Relaxed point defects in PtNi5Zn2 (P-4m2)

Each is one defect in a periodic cell, named by the atoms that it adds and removes. Nearby atoms may have rearranged, and its site needn't be the most stable one. Unless it was free, the lattice is the bulk crystal's, which may come from another functional.

One Zn vacancy (Ni40Pt8Zn15, net moment 24.3 μB), relaxed in r2SCAN:
63
Lattice="0 7.3314 -6.993 7.3314 0 -6.993 0 -7.3314 -6.993" pbc="T T T"
Zn 5.508 0.003 -19.15
Ni 5.5 -1.827 -17.48
Ni 3.67 -0.002 -17.481
Ni 5.559 1.833 -17.439
Ni 5.517 0.031 -15.805
Pt 3.671 -3.667 -13.986
Ni 5.506 -1.821 -13.991
Pt 3.661 0.001 -13.986
Ni 5.507 1.833 -14.016
Ni 5.506 5.487 -13.991
Ni 3.683 -5.499 -12.156
Zn 1.828 -3.669 -12.169
Zn 5.508 -3.668 -12.157
Ni 0 -1.845 -12.177
Ni 3.666 -1.833 -12.167
Zn 1.823 0.003 -12.157
Zn 5.503 0.003 -12.169
Ni 0 1.833 -12.168
Ni 3.648 1.833 -12.156
Zn 1.823 3.663 -12.157
Zn 5.503 3.662 -12.169
Ni 3.666 5.499 -12.167
Ni 0 -3.663 -10.486
Ni 3.67 -3.664 -10.488
Ni 1.831 -1.827 -10.487
Ni 5.5 -1.838 -10.487
Ni 3.661 -0.002 -10.488
Ni 5.499 1.833 -10.49
Ni 3.661 3.668 -10.488
Ni 1.831 5.493 -10.487
Ni 0 0.052 -10.448
Ni 1.773 1.833 -10.446
Ni 0 3.614 -10.448
Zn 3.671 -5.499 -8.824
Ni 1.834 -3.663 -8.815
Ni 5.517 -3.696 -8.812
Zn 0 -1.816 -8.817
Zn 3.666 -1.833 -8.815
Ni 1.815 0.031 -8.812
Ni 5.498 -0.003 -8.815
Zn 3.661 1.833 -8.824
Ni 1.815 3.635 -8.812
Ni 5.498 3.668 -8.815
Zn 3.666 5.499 -8.815
Ni 1.83 -5.499 -6.999
Pt 0 -3.661 -7
Pt 3.661 -3.667 -6.993
Ni 1.825 -1.821 -6.998
Pt 3.671 0.001 -6.993
Pt 0 0.062 -7.042
Ni 1.825 1.833 -7.023
Ni 5.502 1.833 -6.999
Pt 0 3.604 -7.042
Ni 1.825 5.487 -6.998
Ni 0 -1.821 -5.184
Zn 1.828 0.003 -5.176
Ni 0 1.833 -5.183
Ni 0 -0.003 -3.493
Ni 1.833 1.833 -3.497
Zn 0 -1.849 -1.824
Ni 1.834 -0.003 -1.822
Zn 0 1.833 -1.826
Pt 0 -0.005 -0.007
